Relaxed structures from a DFT study of an interstitial N2 molecule in amorphous In-Ga-Zn oxide (In:Ga:Zn = 5:1:6)

They can include metastable forms and reference structures, such as a clean host or a free molecule. Learned potentials proposed many of the starting structures, and made any amorphous part.

A periodic cell (Ga6In30N2O90Zn36), relaxed in r2SCAN:
164
Lattice="12.6607 0 0 0 12.6607 0 0 0 12.6607" pbc="T T T"
O 7.518 0.494 0.143
Zn 2.551 2.195 0.142
Zn 0.441 7.036 0.058
O 10.068 3.872 0.164
O 2.175 11.917 0.247
O 5.617 7.008 0.367
O 11.214 7.934 0.516
Zn 5.884 1.986 0.569
O 6.965 3.613 0.594
O 2.816 4.172 0.554
In 3.688 6.082 0.662
In 2.573 9.85 0.698
In 6.204 11.462 0.812
O 6.892 9.479 0.877
In 6.814 5.578 1.339
In 11.677 0.095 1.359
O 3.246 7.92 1.505
O 11.888 2.28 1.587
O 8.596 6.856 1.551
O 4.44 10.473 1.591
O 11.721 10.533 1.599
Zn 5.146 8.575 1.684
Zn 9.686 10.593 1.671
Ga 10.291 3.224 1.895
Zn 8.177 0.767 2.007
O 2.336 1.771 2.035
O 0.657 6.66 1.99
Zn 2.397 12.479 2.175
O 4.761 5.151 2.299
O 9.871 12.478 2.35
Zn 7.7 8.394 2.38
O 5.44 2.349 2.461
Zn 11.645 7.777 2.456
O 8.841 2.433 2.622
Zn 0.069 4.999 2.637
In 3.53 3.438 2.656
O 2.028 10.081 2.677
O 6.559 12.446 2.689
O 0.441 12.558 2.862
O 10.882 4.605 2.993
Zn 7.186 3.237 3.173
O 5.972 7.729 3.226
O 8.634 9.898 3.166
O 7.558 5.139 3.289
Zn 9.426 5.91 3.262
In 2.115 7.861 3.281
In 0.512 1.996 3.364
In 0.176 10.49 3.449
O 1.464 3.917 3.479
Zn 4.076 10.455 3.592
O 3.523 12.332 3.833
Zn 4.827 6.247 3.911
In 5.173 0.984 4.04
O 10.45 7.433 3.989
O 0.214 8.396 3.994
Zn 7.403 11.234 4.027
O 2.893 6.144 4.238
O 11.242 1.994 4.399
In 10.364 0.108 4.463
O 3.641 8.783 4.587
O 11.056 10.729 4.552
O 3.906 2.7 4.75
O 5.793 10.494 4.78
O 8.377 0.034 4.882
O 6.866 2.574 5.017
Ga 1.776 4.98 5.042
Zn 5.838 8.57 5.021
In 9.535 9.151 5.004
Zn 10.544 3.704 5.079
Zn 7.614 6.001 5.106
O 1.056 1.253 5.252
O 7.785 7.94 5.338
Zn 2.281 12.386 5.338
O 12.605 5.119 5.428
O 9.314 5.133 5.509
O 1.248 10.719 5.469
O 5.687 5.606 5.639
In 12.027 7.123 5.605
Zn 5.35 3.654 5.658
Ga 7.55 1.192 6.023
O 5.817 0.392 6.09
Zn 2.344 2.275 6.28
In 2.49 9.12 6.275
Zn 12.181 1.408 6.548
O 1.285 7.492 6.502
In 12.087 10.664 6.492
O 2.224 4.171 6.62
O 11.127 8.774 6.578
O 8.626 10.325 6.614
Zn 5.473 11.165 6.561
O 11.017 12.468 6.598
O 3.069 0.586 6.991
O 10.994 2.989 6.954
O 5.587 8.221 7.095
Zn 7.56 8.801 7.207
Ga 5.37 6.407 7.316
O 3.63 10.551 7.253
Zn 9.435 5.435 7.417
Zn 4.826 1.297 7.52
O 5.307 3.212 7.609
In 0.005 4.176 7.555
O 8.388 1.102 7.655
O 11.301 6.018 7.763
O 0.809 2.212 7.879
In 9.247 11.826 7.923
O 8.717 7.457 8.097
Zn 3.423 4.179 8.198
O 3.832 6.028 8.213
Zn 1.577 6.872 8.297
O 6.217 10.666 8.311
O 0.515 10.979 8.329
O 8.635 3.984 8.463
O 6.558 5.625 8.505
In 2.544 11.946 8.548
Ga 6.816 3.77 8.636
In 10.723 8.088 8.592
In 9.976 2.363 8.742
O 2.781 8.305 8.91
In 4.607 9.436 8.885
O 1.118 5.171 9.113
O 10.373 10.132 9.151
O 10.683 0.209 9.319
O 4.753 0.562 9.307
O 0.032 7.861 9.43
Ga 11.746 11.395 9.486
Zn 1.49 2.107 9.633
O 11.473 3.614 9.773
In 7.689 6.84 9.812
O 3.157 3.273 9.859
In 6.318 12.047 9.886
In 11.868 5.73 9.997
Zn 3.949 6.92 9.977
O 8.31 11.728 9.986
O 5.6 8.036 10.149
O 3.138 10.598 10.141
O 1.973 0.348 10.242
O 6.625 2.837 10.205
In 1.372 9.307 10.166
Zn 4.739 2.217 10.429
O 10.208 6.87 10.355
Zn 9.067 10.011 10.726
O 9.445 2.103 10.832
N 5.322 5.282 10.99
O 12.573 10.78 11.001
In 1.904 4.557 11.179
O 8.204 8.408 11.194
O 2.842 6.41 11.423
Zn 3.615 12.237 11.438
In 9.397 0.156 11.483
N 5.076 4.353 11.52
O 7.989 5.654 11.531
O 1.038 2.591 11.554
In 8.215 3.574 11.611
O 5.391 11.311 11.57
Zn 0.74 12.497 11.629
In 11.601 2.864 11.781
O 0.05 5.355 11.881
Zn 6.364 8.514 11.906
O 11.591 0.629 12.025
O 4.294 1.435 12.199
O 1.152 8.815 12.242
In 9.502 7.014 12.321
O 9.779 10.889 12.348
Zn 11.829 9.719 12.502

A periodic cell (Ga6In30N2O90Zn36), relaxed in HSE06:
164
Lattice="12.6607 0 0 0 12.6607 0 0 0 12.6607" pbc="T T T"
O 7.519 0.472 0.149
Zn 0.419 7.057 0.061
Zn 2.555 2.22 0.151
O 10.087 3.806 0.152
O 2.183 11.912 0.236
O 5.63 6.981 0.387
O 11.197 7.956 0.522
Zn 5.894 2.002 0.57
O 6.978 3.639 0.581
O 2.796 4.183 0.591
In 3.696 6.068 0.679
In 2.576 9.857 0.703
In 6.197 11.449 0.811
O 6.876 9.473 0.878
In 11.67 0.108 1.371
In 6.808 5.568 1.383
O 8.593 6.84 1.535
O 3.242 7.912 1.493
O 11.895 2.264 1.623
O 4.438 10.457 1.585
O 11.725 10.557 1.592
Zn 5.141 8.558 1.693
Zn 9.696 10.602 1.673
Ga 10.3 3.21 1.893
Zn 8.176 0.754 2.008
O 2.336 1.778 2.044
O 0.638 6.665 1.991
Zn 2.392 12.489 2.166
O 4.751 5.14 2.318
Zn 7.704 8.385 2.367
O 9.877 12.478 2.36
O 5.455 2.346 2.464
Zn 11.64 7.777 2.455
O 8.843 2.426 2.608
Zn 0.085 4.98 2.607
In 3.534 3.423 2.667
O 2.011 10.079 2.66
O 6.545 12.434 2.679
O 0.443 12.562 2.857
O 10.893 4.596 2.974
Zn 7.205 3.228 3.2
O 5.975 7.716 3.233
O 8.639 9.886 3.164
O 7.575 5.133 3.297
Zn 9.448 5.897 3.277
In 2.106 7.862 3.251
In 0.507 1.99 3.379
In 0.174 10.504 3.436
O 1.451 3.908 3.495
Zn 4.088 10.464 3.58
O 3.529 12.335 3.827
Zn 4.796 6.251 3.921
In 5.169 0.988 4.033
O 10.464 7.437 3.995
O 0.226 8.413 3.982
Zn 7.396 11.227 4.015
O 2.86 6.162 4.236
O 11.232 1.97 4.425
In 10.352 0.093 4.473
O 3.63 8.785 4.545
O 11.058 10.726 4.546
O 3.919 2.693 4.732
O 5.793 10.486 4.784
O 8.37 0.028 4.872
O 6.872 2.567 5.033
Ga 1.779 4.973 5.044
Zn 5.869 8.57 5.017
In 9.541 9.149 5.001
Zn 10.507 3.669 5.101
Zn 7.604 5.99 5.109
O 1.049 1.259 5.256
O 7.809 7.933 5.337
Zn 2.281 12.405 5.326
O 1.229 10.743 5.45
O 9.31 5.125 5.508
O 12.629 5.163 5.47
O 5.677 5.603 5.634
In 12.061 7.159 5.582
Zn 5.347 3.641 5.67
Ga 7.54 1.17 6.021
O 5.803 0.389 6.079
In 2.474 9.151 6.196
Zn 2.31 2.266 6.319
O 1.283 7.555 6.518
In 12.08 10.66 6.482
Zn 12.166 1.41 6.552
O 2.248 4.165 6.609
O 11.134 8.771 6.572
O 8.641 10.319 6.619
Zn 5.449 11.16 6.559
O 11.015 12.453 6.594
O 3.061 0.574 7.007
O 10.997 2.994 6.973
O 5.605 8.217 7.082
Zn 7.588 8.778 7.201
O 3.597 10.521 7.242
Ga 5.374 6.407 7.309
Zn 9.445 5.426 7.419
Zn 4.825 1.286 7.528
O 8.397 1.08 7.636
O 5.304 3.207 7.616
In 0 4.194 7.552
O 11.295 6.004 7.808
O 0.801 2.241 7.88
In 9.248 11.821 7.924
O 8.735 7.457 8.126
Zn 3.411 4.205 8.209
O 3.851 6.039 8.213
Zn 1.552 6.915 8.313
O 6.169 10.664 8.317
O 0.497 11.006 8.304
O 8.622 3.956 8.421
O 6.575 5.632 8.482
In 2.513 11.929 8.535
Ga 6.81 3.779 8.634
In 10.743 8.085 8.597
In 9.957 2.36 8.743
In 4.588 9.416 8.867
O 2.799 8.28 9
O 1.104 5.182 9.106
O 10.372 10.125 9.143
O 10.671 0.195 9.317
O 4.786 0.576 9.321
O 0.051 7.903 9.407
Ga 11.739 11.386 9.474
Zn 1.508 2.123 9.632
O 11.442 3.608 9.793
In 7.662 6.856 9.802
O 3.157 3.297 9.874
In 6.299 12.012 9.892
In 11.857 5.713 10.002
Zn 3.955 6.915 9.988
O 8.29 11.719 9.979
O 5.613 8.035 10.141
O 3.132 10.615 10.11
O 1.965 0.353 10.22
O 6.623 2.881 10.214
In 1.383 9.311 10.185
Zn 4.747 2.227 10.427
O 10.286 6.939 10.393
Zn 9.069 10.007 10.718
O 9.412 2.079 10.818
N 5.379 5.279 11.003
O 12.576 10.78 10.984
In 1.897 4.568 11.19
O 8.201 8.402 11.19
O 2.882 6.372 11.443
Zn 3.611 12.263 11.421
In 9.375 0.144 11.472
O 8.06 5.646 11.46
O 1.033 2.608 11.555
In 8.225 3.578 11.606
N 5.09 4.387 11.558
O 5.378 11.33 11.584
Zn 0.745 12.489 11.617
In 11.597 2.825 11.758
O 0.064 5.383 11.868
Zn 6.369 8.483 11.915
O 11.591 0.624 12.04
O 4.295 1.461 12.2
O 1.165 8.831 12.246
In 9.495 7.032 12.31
O 9.773 10.898 12.338
Zn 11.828 9.734 12.5

A periodic cell (Ga6In30O90Zn36), relaxed in r2SCAN:
162
Lattice="12.6607 0 0 0 12.6607 0 0 0 12.6607" pbc="T T T"
O 7.493 0.519 0.136
Zn 2.542 2.19 0.148
Zn 0.432 7.046 0.092
O 10.065 3.876 0.159
O 2.184 11.929 0.228
O 5.684 7.025 0.325
O 2.908 4.139 0.529
O 11.239 7.965 0.52
Zn 5.878 2.011 0.56
O 6.943 3.637 0.608
In 3.818 6.035 0.593
In 2.601 9.854 0.666
In 6.2 11.483 0.808
O 6.909 9.509 0.876
In 11.668 0.116 1.347
In 6.874 5.61 1.299
O 3.265 7.883 1.437
O 11.885 2.298 1.595
O 8.639 6.905 1.562
O 4.45 10.471 1.581
O 11.713 10.554 1.595
Zn 5.151 8.571 1.655
Zn 9.676 10.624 1.664
Ga 10.284 3.238 1.893
Zn 8.167 0.79 1.995
O 2.332 1.781 2.04
O 0.631 6.667 2.016
Zn 2.394 12.489 2.157
O 4.801 5.161 2.297
O 9.866 12.506 2.347
Zn 7.711 8.427 2.38
O 5.435 2.353 2.457
Zn 11.647 7.811 2.474
O 8.835 2.449 2.625
In 3.543 3.454 2.638
O 2.022 10.072 2.635
Zn 0.046 5.025 2.722
O 6.559 12.461 2.689
O 0.44 12.574 2.847
O 10.863 4.609 3.009
Zn 7.169 3.269 3.141
O 5.986 7.76 3.21
In 2.13 7.857 3.219
O 8.639 9.93 3.173
O 7.579 5.165 3.266
Zn 9.44 5.945 3.261
In 0.517 2.011 3.362
In 0.185 10.508 3.436
O 1.48 3.933 3.472
Zn 4.092 10.479 3.568
O 3.524 12.346 3.819
Zn 4.846 6.271 3.885
In 5.176 1.003 4.044
O 10.465 7.46 4.003
O 0.248 8.419 4.005
Zn 7.404 11.26 4.031
O 2.916 6.174 4.236
O 11.245 2.009 4.421
In 10.356 0.126 4.458
O 3.653 8.8 4.53
O 11.06 10.753 4.547
O 3.908 2.719 4.748
O 5.79 10.528 4.783
O 8.374 0.052 4.901
O 6.862 2.588 4.995
Ga 1.81 4.997 5.029
Zn 5.851 8.605 5
In 9.539 9.178 5.01
Zn 10.492 3.7 5.076
Zn 7.621 6.024 5.082
O 1.056 1.273 5.252
O 7.79 7.963 5.334
Zn 2.292 12.421 5.327
O 12.636 5.166 5.392
O 1.242 10.765 5.447
O 9.299 5.146 5.516
Zn 5.358 3.67 5.65
O 5.706 5.623 5.617
In 12.053 7.159 5.62
Ga 7.542 1.222 6.027
O 5.809 0.422 6.106
In 2.482 9.155 6.188
Zn 2.348 2.289 6.279
Zn 12.163 1.443 6.542
O 1.299 7.543 6.532
In 12.083 10.695 6.486
O 2.221 4.183 6.61
O 11.129 8.805 6.581
O 8.624 10.345 6.627
Zn 5.45 11.189 6.564
O 11.009 12.495 6.599
O 3.082 0.605 7.003
O 10.975 3.034 6.962
O 5.582 8.263 7.066
Zn 7.561 8.816 7.207
O 3.6 10.546 7.24
Ga 5.36 6.451 7.264
Zn 9.43 5.474 7.417
In 0.01 4.215 7.522
Zn 4.837 1.323 7.557
O 5.307 3.253 7.605
O 8.384 1.144 7.659
O 11.306 6.044 7.739
O 0.795 2.244 7.867
In 9.246 11.865 7.922
O 3.803 6.055 8.123
O 8.717 7.47 8.102
Zn 3.441 4.194 8.174
Zn 1.661 6.877 8.297
O 6.178 10.688 8.316
O 0.499 11.005 8.321
O 8.575 4.054 8.478
In 2.5 11.95 8.521
O 6.464 5.722 8.565
In 10.729 8.108 8.595
In 9.937 2.43 8.744
Ga 6.75 3.886 8.678
In 4.588 9.442 8.886
O 2.829 8.27 9.026
O 1.122 5.184 9.094
O 10.379 10.152 9.153
O 10.676 0.232 9.338
O 4.82 0.667 9.363
O 0.037 7.88 9.426
Ga 11.742 11.417 9.495
Zn 1.491 2.133 9.613
O 3.161 3.306 9.84
O 11.444 3.646 9.798
In 7.694 6.875 9.833
Zn 4.107 6.848 9.919
In 6.306 12.048 9.899
In 11.901 5.759 9.991
O 8.302 11.749 9.974
O 5.663 8.045 10.139
O 3.132 10.639 10.114
O 1.97 0.376 10.217
In 1.382 9.309 10.167
O 6.477 3.164 10.327
O 10.221 6.872 10.356
Zn 4.732 2.334 10.492
Zn 9.088 10.056 10.726
O 9.335 2.135 10.792
O 12.588 10.801 11.004
In 1.95 4.555 11.166
O 8.242 8.452 11.197
O 3.064 6.282 11.346
Zn 3.619 12.276 11.402
In 9.392 0.198 11.46
O 1.049 2.604 11.548
In 8.179 3.641 11.617
O 7.981 5.72 11.581
O 5.375 11.295 11.573
Zn 0.747 12.53 11.618
In 11.621 2.901 11.789
O 0.115 5.384 11.869
Zn 6.398 8.562 11.897
O 11.586 0.672 12.015
O 4.288 1.451 12.204
O 1.174 8.803 12.234
In 9.523 7.065 12.321
O 9.778 10.947 12.348
Zn 11.86 9.742 12.505
